Relaxed structures: monolayer TiS3 on NbN(100)

The learned potential PET-MAD placed the sheet on the contact. DFT then relaxed the sheet and the contact's outer planes.

The sheet on a slab of the contact (N50Nb50S36Ti12), relaxed in r2SCAN+rVV10:
148
Lattice="0 10.012 0 -10.2032 0 0 0 0 31.3915" pbc="T T F"
N -5.102 0 7.098
N -2.041 1.001 7.098
N -9.183 2.002 7.098
N -6.122 3.004 7.098
N -3.061 4.005 7.098
N 0 5.006 7.098
N -7.142 6.007 7.098
N -4.081 7.008 7.098
N -1.02 8.01 7.098
N -8.162 9.011 7.098
Nb 0 0 7.416
Nb -7.142 1.001 7.416
Nb -4.081 2.002 7.416
Nb -1.02 3.004 7.416
Nb -8.162 4.005 7.416
Nb -5.102 5.006 7.416
Nb -2.041 6.007 7.416
Nb -9.183 7.008 7.416
Nb -6.122 8.01 7.416
Nb -3.061 9.011 7.416
Nb -5.102 0 9.358
Nb -2.041 1.001 9.358
Nb -9.183 2.002 9.358
Nb -6.122 3.004 9.358
Nb -3.061 4.005 9.358
Nb 0 5.006 9.358
Nb -7.142 6.007 9.358
Nb -4.081 7.008 9.358
Nb -1.02 8.01 9.358
Nb -8.162 9.011 9.358
N 0 0 9.508
N -7.142 1.001 9.508
N -4.081 2.002 9.508
N -1.02 3.004 9.508
N -8.162 4.005 9.508
N -5.102 5.006 9.508
N -2.041 6.007 9.508
N -9.183 7.008 9.508
N -6.122 8.01 9.508
N -3.061 9.011 9.508
N -5.102 0 11.565
N -2.041 1.001 11.565
N -9.183 2.002 11.565
N -6.122 3.004 11.565
N -3.061 4.005 11.565
N 0 5.006 11.565
N -7.142 6.007 11.565
N -4.081 7.008 11.565
N -1.02 8.01 11.565
N -8.162 9.011 11.565
Nb 0 0 11.745
Nb -7.142 1.001 11.745
Nb -4.081 2.002 11.745
Nb -1.02 3.004 11.745
Nb -8.162 4.005 11.745
Nb -5.102 5.006 11.745
Nb -2.041 6.007 11.745
Nb -9.183 7.008 11.745
Nb -6.122 8.01 11.745
Nb -3.061 9.011 11.745
Nb -5.102 0 13.805
Nb -2.041 1.001 13.805
Nb -9.183 2.002 13.805
Nb -6.122 3.004 13.805
Nb -3.061 4.005 13.805
Nb 0 5.006 13.805
Nb -7.142 6.007 13.805
Nb -4.081 7.008 13.805
Nb -1.02 8.01 13.805
Nb -8.162 9.011 13.805
N 0 0 13.89
N -7.142 1.001 13.89
N -4.081 2.002 13.89
N -1.02 3.004 13.89
N -8.162 4.005 13.89
N -5.102 5.006 13.89
N -2.041 6.007 13.89
N -9.183 7.008 13.89
N -6.122 8.01 13.89
N -3.061 9.011 13.89
Nb -8.083 4.023 15.925
N -10.081 4.916 15.894
Nb -5.063 5.076 15.905
N -7.161 6.023 15.922
N -5.175 0.019 15.972
N -2.022 0.966 15.97
Nb -7.071 1.302 15.978
N -9.029 1.96 16.039
Nb -3.801 2.21 15.981
N -5.858 3.004 15.96
N -2.959 4.03 15.983
Nb -2.499 6.11 15.961
Nb -9.462 7.033 15.987
N -4.394 7.167 15.98
N -1.282 7.891 15.971
N -8.243 8.912 15.971
Nb -3.359 9.042 15.995
Nb -0.128 9.694 15.951
Nb -0.576 2.939 16.3
Nb -6.472 7.976 16.476
S -7.039 1.939 18.513
S -3.728 1.932 18.489
S -7.155 4.098 18.462
S -0.351 4.16 18.521
S -10.041 6.936 18.458
S -3.369 9.138 18.471
S -6.762 9.356 18.537
S -0.087 9.425 18.504
S -0.309 1.707 18.591
S -3.344 6.589 18.638
S -6.748 6.742 18.581
S -3.65 4.412 18.711
Ti -1.964 3.009 19.943
Ti -5.133 8.014 19.891
Ti -1.747 7.992 19.929
Ti -8.475 8.124 19.892
Ti -8.798 2.98 19.979
Ti -5.282 3.098 19.996
S -8.629 0.541 20.898
S -5.22 0.538 20.901
S -1.876 0.507 20.911
S -8.641 5.505 20.903
S -5.263 5.533 20.936
S -1.785 5.52 20.935
S -7.01 3.031 21.725
S -6.872 8.041 21.711
S -3.48 8.017 21.71
S -0.047 8.05 21.677
S -3.591 3.031 21.769
S -0.218 3.002 21.753
Ti -0.149 0.513 22.648
Ti -6.926 0.524 22.651
Ti -3.546 0.511 22.673
Ti -6.955 5.524 22.674
Ti -3.525 5.533 22.671
Ti -0.112 5.528 22.674
S -8.649 1.536 24.14
S -8.634 9.511 24.137
S -5.253 1.534 24.17
S -1.844 1.52 24.168
S -8.645 4.513 24.191
S -5.243 4.514 24.162
S -1.838 4.52 24.174
S -8.621 6.554 24.172
S -5.224 6.551 24.163
S -1.813 6.557 24.162
S -5.24 9.506 24.16
S -1.829 9.495 24.154
